Relaxed point defects in Sc3IrO6 (R-3)

Each is one defect in a periodic cell, named by the atoms that it adds and removes. Nearby atoms may have rearranged, and its site needn't be the most stable one. Unless it was free, the lattice is the bulk crystal's, which may come from another functional.

One interstitial Rh atom (Ir8O48RhSc24, charge +3), loosely relaxed in r2SCAN:
81
Lattice="0 0 -10.3667 -8.8506 5.1099 -3.4556 8.8506 5.1099 -3.4556" pbc="T T T"
O 0.558 8.854 -15.846
Sc -1.607 8.28 -15.213
O 2.634 7.832 -14.508
O 3.646 4.207 -13.099
O -0.967 8.906 -13.139
Sc -3.554 5.669 -12.574
O 0.588 3.684 -12.476
O -1.51 5.341 -12.499
Sc 5.182 5.639 -12.464
O 0.925 6.321 -12.518
Sc 2.238 7.948 -12.479
O 7.373 5.286 -12.412
Sc -1.371 3.41 -11.753
O -5.337 6.447 -11.751
O -2.845 7.489 -11.77
Sc -6.398 4.704 -11.738
Sc 2.153 4.778 -11.675
O 3.454 6.447 -11.719
Sc -0.78 7.141 -11.657
O -3.405 4.077 -11.132
O 2.626 2.721 -11.021
O 5.456 4.026 -11.049
Rh 8.822 5.119 -10.986
O 0.789 8.511 -11.011
Ir -4.396 7.678 -10.394
O -1.057 3.737 -9.756
O -7.196 4.954 -9.679
O -0.752 6.735 -9.677
O 1.822 4.969 -9.645
Sc -3.142 4.309 -9.125
O -3.869 6.24 -9.05
Sc 2.29 2.922 -9.011
Sc 5.753 4.315 -9.023
O 5.005 6.259 -9.049
O 2.899 7.876 -9.019
Sc 0.815 8.17 -8.997
O 0.878 1.196 -8.94
Ir 0.012 5.133 -8.641
O -2.906 2.382 -8.29
Sc -0.864 2.381 -8.283
O -5.058 4.012 -8.301
O 3.848 4.011 -8.258
Sc -2.265 7.322 -8.3
Sc -5.794 5.974 -8.203
Sc 3.059 5.975 -8.213
O -0.948 8.989 -8.242
O -1.825 5.218 -7.678
O 0.766 3.494 -7.58
O 6.976 5.277 -7.552
O 1.041 6.593 -7.567
Ir -4.446 2.573 -6.935
O -2.704 7.428 -6.303
O -0.683 1.491 -6.225
O -5.458 6.195 -6.213
O 3.382 6.166 -6.185
Sc -2.165 5.34 -5.668
O 2.926 2.758 -5.595
Sc 0.869 3.083 -5.556
O -3.471 3.744 -5.583
O 5.374 3.774 -5.567
Sc 1.381 6.784 -5.554
Sc 6.673 5.432 -5.536
Ir 4.439 7.649 -5.185
Ir 0 0.004 -4.899
O -0.942 3.824 -4.853
Sc -5.211 4.596 -4.832
Sc 3.649 4.591 -4.76
O -7.312 4.901 -4.789
O 1.549 4.886 -4.801
O -0.608 6.504 -4.84
Sc -2.278 2.212 -4.741
O -3.612 6.022 -4.218
O 1.09 1.54 -4.098
O 5.19 6.023 -4.111
Ir -0.006 5.08 -3.482
O -2.634 2.393 -2.758
O -5.102 4.166 -2.832
Sc 1.378 1.73 -2.083
Ir 4.404 2.551 -1.73
O -0.579 1.437 -1.338
Ir -0.003 0.001 -0.014

One interstitial Rh atom (Ir8O48RhSc24, charge +1), loosely relaxed in r2SCAN:
81
Lattice="0 0 -10.3667 -8.8506 5.1099 -3.4556 8.8506 5.1099 -3.4556" pbc="T T T"
Ir -0.002 10.203 -17.225
O 0.654 8.739 -15.9
Sc -1.546 8.45 -15.285
O 2.749 7.883 -14.347
Rh 0.719 7.93 -13.969
O -1.039 8.712 -13.158
O -5.189 4.197 -13.087
O 3.635 4.215 -13.125
O 0.925 6.414 -12.554
O 0.559 3.704 -12.49
O -1.529 5.322 -12.476
O 7.295 5.287 -12.451
Sc -3.61 5.615 -12.523
Sc 5.204 5.642 -12.498
Sc 2.437 8.133 -12.238
Ir 4.376 2.56 -12.087
O -5.347 6.48 -11.754
Sc -1.38 3.376 -11.71
Sc 2.15 4.786 -11.722
O 3.485 6.427 -11.658
Sc -0.832 7.154 -11.657
O -2.896 7.448 -11.748
Sc -6.603 4.841 -11.603
O 2.577 2.745 -11.071
O -3.391 4.009 -11.093
O 5.446 4.04 -11.077
O 0.775 8.61 -11.007
O -1.046 3.581 -9.697
O 1.793 4.957 -9.704
O -0.761 6.755 -9.679
O -6.908 5.129 -9.55
Sc 2.234 2.887 -9.054
Sc -3.021 4.273 -9.082
Sc 5.77 4.261 -9.05
O -3.813 6.245 -9.092
O 0.959 1.185 -8.969
O 5.021 6.203 -9.018
O 2.899 7.89 -8.997
Sc 0.799 8.2 -9.018
Ir -0.014 5.083 -8.688
Ir -8.81 5.131 -8.627
O -2.898 2.35 -8.255
O 3.83 3.989 -8.305
Sc 3.065 5.937 -8.297
Sc -2.256 7.329 -8.277
Sc -0.806 2.025 -8.237
Sc -5.702 6.063 -8.18
O -0.956 8.985 -8.215
O -4.866 4.11 -8.097
O -1.814 5.25 -7.657
O 1.028 6.558 -7.698
O 0.746 3.46 -7.633
O 7.064 5.219 -7.627
Ir -4.395 2.55 -6.864
Ir 4.434 2.58 -6.944
O -2.736 7.457 -6.287
O -0.749 1.622 -6.226
O 3.367 6.161 -6.25
O -5.506 6.182 -6.148
Sc -2.243 5.368 -5.661
Sc 1.367 6.702 -5.737
O 2.92 2.815 -5.575
Sc 0.808 3.033 -5.608
O 5.379 3.781 -5.574
Sc 6.688 5.413 -5.585
O -3.496 3.721 -5.48
Ir 4.423 7.635 -5.198
O -0.669 6.426 -5.019
Sc -2.231 2.187 -4.771
O -0.955 3.841 -4.824
Sc 3.63 4.612 -4.786
O -7.331 4.901 -4.75
O 1.514 4.87 -4.831
Sc -5.253 4.593 -4.729
O -3.684 6.023 -4.169
O 5.199 6.006 -4.156
O 1.032 1.508 -4.127
Ir -0.043 5.091 -3.512
O -2.623 2.35 -2.759
Sc 1.344 1.713 -2.112
O -0.583 1.403 -1.309

One interstitial Rh atom (Ir8O48RhSc24, charge -1), loosely relaxed in r2SCAN:
81
Lattice="0 0 -10.3667 -8.8506 5.1099 -3.4556 8.8506 5.1099 -3.4556" pbc="T T T"
O 0.593 8.752 -15.948
Sc -1.617 8.392 -15.431
O 2.714 7.872 -14.53
Ir -8.842 5.109 -13.792
Ir 0.002 5.138 -13.816
Rh 0.166 9.115 -13.789
O -1.517 8.104 -13.471
O -5.112 4.209 -13.12
O 3.633 4.212 -13.126
O -1.504 5.331 -12.453
O 7.277 5.32 -12.51
Sc -3.545 5.67 -12.516
Sc 5.195 5.694 -12.502
Sc 2.237 8.031 -12.499
O 0.582 3.754 -12.383
O 0.987 6.315 -12.438
Ir -4.366 2.562 -12.093
Sc -1.342 3.414 -11.657
Sc -6.582 4.809 -11.74
O -5.325 6.465 -11.735
O 3.462 6.493 -11.72
Sc -0.735 7.228 -11.746
Sc 2.201 4.816 -11.648
O -2.881 7.455 -11.614
O -3.353 4.066 -11.066
O 5.332 4.137 -11.141
O 2.655 2.762 -11.002
O 0.83 8.597 -10.935
Ir 4.429 7.66 -10.342
O -0.722 6.735 -9.676
O -1.029 3.577 -9.628
O 1.853 4.962 -9.617
O -7.024 5.107 -9.636
Sc 5.845 4.212 -9.103
O 0.98 1.229 -9.019
Sc 2.275 2.909 -8.986
Sc -3.078 4.251 -9.038
O -3.879 6.21 -9.017
O 5.054 6.214 -9.024
O 2.918 7.854 -8.971
Sc 0.817 8.149 -8.968
Ir 0.022 5.084 -8.631
O 3.905 3.985 -8.264
Sc -2.258 7.291 -8.347
Sc -0.775 2 -8.175
O -2.875 2.351 -8.218
O -5.015 4.006 -8.222
Sc 3.115 5.942 -8.205
Sc -5.792 6.012 -8.153
O -0.953 8.959 -8.183
O -1.805 5.221 -7.657
O 0.776 3.451 -7.581
O 7.005 5.201 -7.56
O 1.082 6.549 -7.583
Ir 4.43 2.564 -6.888
O -2.786 7.349 -6.371
O 3.421 6.189 -6.19
O -0.705 1.67 -6.116
O -5.436 6.123 -6.149
Sc -2.185 5.356 -5.64
Sc 1.378 6.825 -5.552
O 2.91 2.794 -5.548
Sc 0.814 3.108 -5.522
O -3.455 3.711 -5.514
O 5.384 3.774 -5.538
Sc 6.71 5.424 -5.542
O -0.593 6.442 -4.985
Ir 0.073 0.118 -4.887
O -0.958 3.89 -4.755
Sc -5.205 4.565 -4.762
Sc 3.632 4.602 -4.772
O 1.558 4.924 -4.773
Sc -2.221 2.185 -4.737
O -7.287 4.886 -4.734
O -3.653 6.02 -4.181
O 5.206 6.019 -4.155
O 1.188 1.819 -3.955
O -2.539 2.375 -2.73
Sc 1.399 1.757 -2.01
Ir 4.392 2.555 -1.739
O -0.56 1.436 -1.306

One interstitial Rh atom (Ir8O48RhSc24, charge -3), loosely relaxed in r2SCAN:
81
Lattice="0 0 -10.3667 -8.8506 5.1099 -3.4556 8.8506 5.1099 -3.4556" pbc="T T T"
Ir 0.015 10.193 -17.173
O 0.535 8.839 -15.676
Sc -1.524 8.435 -15.243
O 2.669 7.806 -14.575
O -1.401 8.426 -13.261
Rh 0.233 9.577 -13.334
O 3.612 4.166 -13.157
O -5.084 4.178 -13.111
O 0.989 6.299 -12.553
O 0.601 3.671 -12.464
O 7.251 5.3 -12.508
Sc -3.518 5.625 -12.507
Sc 5.184 5.64 -12.548
Sc 2.281 8.081 -12.513
O -1.455 5.324 -12.442
O -5.298 6.492 -11.834
O 3.471 6.456 -11.753
Sc -1.324 3.373 -11.729
Sc -6.559 4.815 -11.731
Sc 2.17 4.822 -11.709
Sc -0.667 7.241 -11.705
O -2.876 7.377 -11.663
O 5.345 4.08 -11.159
O -3.343 4.019 -11.096
O 2.636 2.758 -11.039
O 1.04 8.215 -10.921
Ir 4.433 7.647 -10.385
Ir -4.412 7.655 -10.381
O -6.682 5.129 -9.76
O -1.015 3.67 -9.701
O 1.818 4.98 -9.68
O -0.791 6.782 -9.652
Sc 5.693 4.156 -9.094
Sc -3.044 4.276 -9.083
O -3.802 6.22 -9.065
O 4.962 6.17 -9.077
O 0.995 1.239 -9.017
Sc 2.247 2.9 -9.029
O 2.954 7.864 -8.955
Sc 0.817 8.24 -9.006
Ir 0.016 5.14 -8.645
O -2.949 2.352 -8.377
Sc -0.824 2.052 -8.317
Sc -2.239 7.309 -8.258
O -4.944 4.016 -8.231
O 3.799 3.982 -8.232
Sc 3.049 5.947 -8.23
Sc -5.706 6.01 -8.214
O -0.973 8.945 -8.09
O 0.798 3.493 -7.648
O 6.713 5.006 -7.587
O -1.798 5.236 -7.633
O 1.045 6.627 -7.578
O -0.975 1.925 -6.411
O -2.704 7.399 -6.261
O 3.388 6.168 -6.212
O -5.399 6.056 -6.146
O 2.902 2.803 -5.633
Sc 0.689 2.969 -5.605
O -3.452 3.714 -5.56
Sc -2.171 5.343 -5.617
Sc 6.723 5.366 -5.589
O 5.361 3.714 -5.505
Sc 1.357 6.821 -5.54
Ir -4.457 7.633 -5.2
Ir 4.473 7.628 -5.196
O 1.496 4.877 -4.878
O -0.602 6.493 -4.887
Sc -2.233 2.078 -4.805
O -0.973 3.88 -4.783
Sc 3.584 4.565 -4.818
Sc -5.164 4.537 -4.746
O -7.222 4.88 -4.596
O -3.613 6.017 -4.162
O 5.185 5.968 -4.187
Ir -0.175 0.507 -4.117
O 1.396 1.755 -4.054
Ir 0.009 5.09 -3.485
O -2.561 2.351 -2.734
Sc 1.45 1.673 -2.043
O -0.53 1.399 -1.262

One interstitial Rh atom (Ir8O48RhSc24, charge -2, atomic moments summing to 0.9 μB), relaxed in r2SCAN:
81
Lattice="0 0 -10.3667 -8.8506 5.1099 -3.4556 8.8506 5.1099 -3.4556" pbc="T T T"
Ir 0.007 10.214 -17.208
O 0.539 8.845 -15.72
Sc -1.542 8.436 -15.313
O 2.705 7.819 -14.617
Rh 0.234 9.381 -13.455
O -1.433 8.279 -13.353
O -5.082 4.202 -13.149
O 3.621 4.204 -13.141
Sc 2.336 8.041 -12.584
O 0.586 3.709 -12.461
O -1.497 5.314 -12.475
O 7.266 5.334 -12.503
Sc -3.542 5.65 -12.534
Sc 5.195 5.669 -12.495
O 1.015 6.303 -12.501
Sc -6.561 4.825 -11.759
O -5.306 6.495 -11.805
Sc -1.325 3.409 -11.684
Sc 2.186 4.81 -11.68
O 3.476 6.463 -11.715
Sc -0.713 7.164 -11.716
O -2.893 7.412 -11.645
O 2.62 2.74 -11.062
O -3.352 4.057 -11.088
O 5.346 4.105 -11.132
Ir -0.266 9.693 -10.986
O 1.232 8.42 -10.886
O -6.746 5.079 -9.787
O -1.015 3.636 -9.663
O 1.839 4.969 -9.649
O -0.712 6.732 -9.643
Sc 5.794 4.199 -9.086
Sc -3.057 4.293 -9.066
O 4.995 6.208 -9.066
O 0.971 1.239 -9.013
Sc 2.26 2.897 -9.038
O -3.844 6.242 -9.031
O 2.969 7.857 -8.907
Sc 0.852 8.156 -8.939
Ir 0.032 5.099 -8.621
O -2.921 2.372 -8.305
O 3.866 3.976 -8.28
Sc -2.246 7.331 -8.323
Sc -0.804 2.049 -8.213
O -4.947 4.018 -8.246
Sc 3.1 5.929 -8.211
Sc -5.809 5.994 -8.225
O -0.959 9.011 -8.195
O 0.816 3.453 -7.61
O -1.794 5.254 -7.648
O 6.763 5.306 -7.556
O 1.068 6.572 -7.549
Ir -4.425 2.562 -6.911
Ir 4.424 2.563 -6.913
O -0.874 1.82 -6.257
O -2.718 7.427 -6.323
O -5.448 6.13 -6.182
O 3.424 6.168 -6.2
O 2.893 2.796 -5.583
Sc 0.752 3.004 -5.569
O -3.46 3.764 -5.568
Sc -2.172 5.394 -5.641
O 5.361 3.771 -5.528
Sc 6.624 5.474 -5.5
Sc 1.361 6.826 -5.536
O -0.598 6.495 -4.931
Sc -2.261 2.217 -4.828
O -0.962 3.906 -4.778
Sc -5.198 4.595 -4.782
Sc 3.586 4.577 -4.789
O 1.518 4.898 -4.837
O -7.269 4.902 -4.682
O -3.632 6.04 -4.19
O 1.171 1.645 -4.086
O 5.155 6.028 -4.14
Ir 0.006 5.127 -3.478
O -2.515 2.417 -2.742
Sc 1.386 1.712 -2.124
Ir -4.359 2.556 -1.764
Ir 4.39 2.555 -1.755
O -0.555 1.406 -1.295

One interstitial Rh atom (Ir8O48RhSc24, atomic moments summing to 1 μB), loosely relaxed in r2SCAN:
81
Lattice="0 0 -10.3667 -8.8506 5.1099 -3.4556 8.8506 5.1099 -3.4556" pbc="T T T"
O 0.595 8.785 -15.891
Sc -1.651 8.398 -15.43
O 2.702 7.877 -14.518
Ir -8.842 5.104 -13.786
Ir 0.004 5.147 -13.817
Rh 0.141 9.127 -13.749
O -1.528 8.123 -13.451
O -5.109 4.204 -13.129
O 3.627 4.216 -13.125
O -1.506 5.32 -12.453
O 7.28 5.316 -12.499
Sc -3.548 5.663 -12.523
Sc 5.195 5.697 -12.501
Sc 2.272 8.016 -12.479
O 0.579 3.745 -12.406
O 0.983 6.332 -12.436
Ir -4.372 2.558 -12.092
Sc -6.544 4.816 -11.753
Sc -1.345 3.398 -11.662
Sc 2.192 4.814 -11.65
O -5.323 6.47 -11.742
O 3.467 6.486 -11.705
Sc -0.764 7.181 -11.724
O -2.889 7.448 -11.609
O -3.352 4.059 -11.07
O 5.323 4.136 -11.132
O 2.644 2.76 -11.009
O 0.819 8.623 -10.939
Ir 4.439 7.656 -10.332
O -0.716 6.737 -9.676
O -1.021 3.577 -9.636
O 1.849 4.964 -9.621
O -6.991 5.067 -9.641
Sc 5.799 4.206 -9.099
O 0.981 1.217 -9.004
Sc 2.264 2.91 -8.994
Sc -3.064 4.248 -9.042
O -3.868 6.207 -9.026
O 5.06 6.208 -9.004
O 2.916 7.859 -8.974
Sc 0.819 8.15 -8.96
Ir 0.021 5.087 -8.632
O 3.886 3.984 -8.257
Sc -2.255 7.292 -8.344
Sc -0.776 2.01 -8.182
O -2.869 2.35 -8.212
O -4.998 4.004 -8.207
Sc 3.109 5.946 -8.207
Sc -5.76 6.011 -8.162
O -0.952 8.962 -8.187
O -1.801 5.227 -7.654
O 0.768 3.454 -7.581
O 7.075 5.182 -7.583
O 1.074 6.556 -7.582
Ir 4.423 2.562 -6.887
O -2.795 7.355 -6.372
O -5.449 6.138 -6.159
O 3.416 6.19 -6.192
O -0.691 1.667 -6.109
Sc -2.177 5.367 -5.637
Sc 1.386 6.828 -5.565
O 2.904 2.795 -5.54
Sc 0.821 3.132 -5.534
O -3.45 3.72 -5.515
O 5.384 3.774 -5.548
Sc 6.701 5.415 -5.541
O -0.586 6.477 -4.967
Ir 0.099 0.103 -4.922
O -0.953 3.9 -4.758
Sc -5.206 4.574 -4.772
Sc 3.635 4.604 -4.77
O 1.559 4.939 -4.773
Sc -2.22 2.202 -4.742
O -7.293 4.894 -4.74
O -3.654 6.026 -4.185
O 5.207 6.021 -4.154
O 1.146 1.758 -3.998
O -2.552 2.354 -2.735
Sc 1.4 1.761 -2.021
Ir 4.384 2.56 -1.74
O -0.554 1.417 -1.319

One interstitial Rh atom (Ir8O48RhSc24, charge +2, atomic moments summing to 1 μB), loosely relaxed in r2SCAN:
81
Lattice="0 0 -10.3667 -8.8506 5.1099 -3.4556 8.8506 5.1099 -3.4556" pbc="T T T"
Ir -0.002 10.199 -17.221
O 0.649 8.736 -15.877
Sc -1.584 8.465 -15.299
O 2.72 7.883 -14.328
Rh 0.676 7.923 -13.927
O -1.06 8.695 -13.152
O -5.182 4.193 -13.099
O 3.631 4.216 -13.131
O 0.551 3.709 -12.542
O -1.515 5.324 -12.481
O 7.292 5.291 -12.456
Sc -3.605 5.616 -12.531
Sc 5.202 5.643 -12.502
O 0.92 6.423 -12.516
Sc 2.474 8.094 -12.197
Ir 4.364 2.562 -12.089
O -5.342 6.483 -11.766
Sc -1.383 3.371 -11.701
Sc 2.156 4.761 -11.713
O -2.902 7.448 -11.736
Sc -6.578 4.853 -11.643
O 3.491 6.4 -11.628
Sc -0.859 7.141 -11.61
O 2.556 2.733 -11.084
O -3.387 4.01 -11.096
O 5.433 4.042 -11.069
O 0.774 8.596 -11.02
O -1.043 3.581 -9.695
O 1.79 4.95 -9.704
O -0.761 6.752 -9.657
O -6.912 5.056 -9.586
Sc 2.227 2.888 -9.058
Sc -3.012 4.277 -9.079
O -3.818 6.241 -9.096
O 0.957 1.183 -8.965
Sc 5.751 4.267 -9.04
O 5.036 6.214 -9.001
O 2.903 7.898 -8.999
Sc 0.801 8.207 -9.019
Ir -8.822 5.092 -8.66
Ir -0.014 5.079 -8.681
O -2.897 2.349 -8.253
O 3.824 3.99 -8.302
Sc 3.071 5.939 -8.308
Sc -2.265 7.331 -8.276
Sc -0.808 2.028 -8.232
Sc -5.709 6.043 -8.203
O -0.956 8.985 -8.21
O -4.86 4.105 -8.091
O 1.035 6.557 -7.707
O 0.743 3.458 -7.628
O 7.093 5.229 -7.632
O -1.809 5.255 -7.646
Ir -4.384 2.548 -6.856
Ir 4.425 2.58 -6.943
O 3.378 6.169 -6.258
O -2.747 7.456 -6.287
O -0.745 1.624 -6.214
O -5.511 6.191 -6.172
Sc 1.396 6.72 -5.776
Sc -2.233 5.385 -5.654
O 2.907 2.809 -5.571
Sc 0.815 3.044 -5.612
O 5.379 3.782 -5.583
Sc 6.688 5.409 -5.582
O -3.475 3.733 -5.492
Ir 4.411 7.636 -5.189
O -0.645 6.476 -5.016
Sc -2.221 2.205 -4.758
O -0.929 3.883 -4.782
Sc 3.635 4.611 -4.791
O 1.521 4.9 -4.839
Sc -5.246 4.603 -4.744
O -7.329 4.907 -4.748
O 1.015 1.452 -4.169
O -3.681 6.03 -4.175
O 5.194 6.008 -4.157
Ir -0.011 5.143 -3.503
O -2.641 2.347 -2.747
Sc 1.34 1.701 -2.142
O -0.575 1.4 -1.305
